Relaxed structures: Si0.875Sn0.125/Si0.34375Ge0.65625 on Si0.25Ge0.75(001)

Each layer is strained to the substrate's lattice, and an alloy is one quasirandom cell.

A superlattice of the two layers (Ge33Si58Sn5), relaxed in r2SCAN:
96
Lattice="7.9139 0 0 0 7.9139 0 0 0 33.2728" pbc="T T T"
Si 7.896 3.968 0.705
Si 7.903 7.89 0.715
Si 3.978 3.958 0.771
Si 3.973 7.899 0.778
Si 1.957 3.98 2.013
Si 5.962 3.969 2.1
Si 1.958 7.876 2.056
Si 5.963 7.888 2.099
Si 1.861 1.997 3.275
Si 6.058 1.97 3.392
Si 1.983 5.898 3.419
Si 5.937 5.928 3.48
Si 0.062 1.993 4.768
Sn 3.904 1.991 4.774
Si 0.031 5.909 4.769
Si 3.93 5.899 4.823
Si 0.144 7.896 6.047
Si 0.036 3.967 6.151
Si 3.805 7.801 6.192
Si 3.939 4.042 6.295
Sn 5.974 0.067 7.494
Si 5.984 3.906 7.502
Si 1.944 3.992 7.606
Si 1.928 7.871 7.597
Si 1.866 1.978 8.877
Si 6.065 2.107 8.975
Si 1.949 5.932 9.023
Sn 5.94 5.834 9.141
Si 0.037 2.011 10.383
Sn 3.937 2.004 10.386
Si 0.142 5.929 10.505
Si 3.8 5.924 10.521
Si 0.029 0.011 11.756
Si 0.058 3.967 11.794
Si 3.902 4.049 11.923
Si 3.926 7.834 11.885
Si 5.973 4 13.121
Si 5.973 7.882 13.12
Si 1.937 0.002 13.189
Si 1.939 3.967 13.23
Si 6.045 1.985 14.39
Si 1.864 1.979 14.491
Si 5.963 5.939 14.522
Si 1.95 5.945 14.563
Sn 3.982 1.985 15.891
Si 7.884 1.987 15.865
Si 3.968 5.939 15.869
Si 7.901 5.938 15.888
Ge 7.894 0.003 17.243
Ge 7.877 3.966 17.274
Ge 3.99 4.085 17.38
Ge 3.971 7.795 17.363
Ge 1.95 3.999 18.733
Si 5.961 4.005 18.737
Ge 1.942 7.876 18.711
Ge 5.969 7.872 18.748
Ge 1.949 1.969 20.122
Ge 5.965 2.012 20.108
Si 1.94 5.948 20.124
Si 5.975 5.908 20.12
Ge 3.958 5.96 21.448
Ge 3.96 1.956 21.517
Si 7.911 1.983 21.537
Ge 0 5.932 21.53
Si 7.887 0.019 22.88
Si 0.027 3.937 22.887
Ge 3.928 3.976 22.891
Si 3.985 7.896 22.882
Ge 1.978 7.89 24.236
Si 5.937 7.888 24.233
Si 1.95 3.98 24.259
Ge 5.963 3.98 24.258
Ge 5.936 1.945 25.626
Ge 1.976 2.005 25.631
Si 1.969 5.91 25.618
Si 5.944 5.964 25.614
Ge 3.959 1.982 27.049
Ge 3.959 5.928 26.987
Ge 7.911 5.936 26.998
Ge 7.911 1.975 27.061
Ge 3.946 7.9 28.439
Ge 3.989 3.966 28.465
Ge 7.883 3.974 28.467
Ge 0.011 7.893 28.454
Ge 1.98 3.981 29.873
Si 5.935 3.979 29.872
Ge 1.983 7.882 29.889
Ge 5.931 7.884 29.856
Si 5.923 5.912 31.219
Ge 1.954 1.978 31.295
Ge 5.963 1.996 31.253
Si 1.992 5.927 31.267
Ge 3.976 5.927 32.645
Ge 7.897 5.929 32.583
Ge 3.973 1.974 32.688
Si 7.902 1.973 32.684
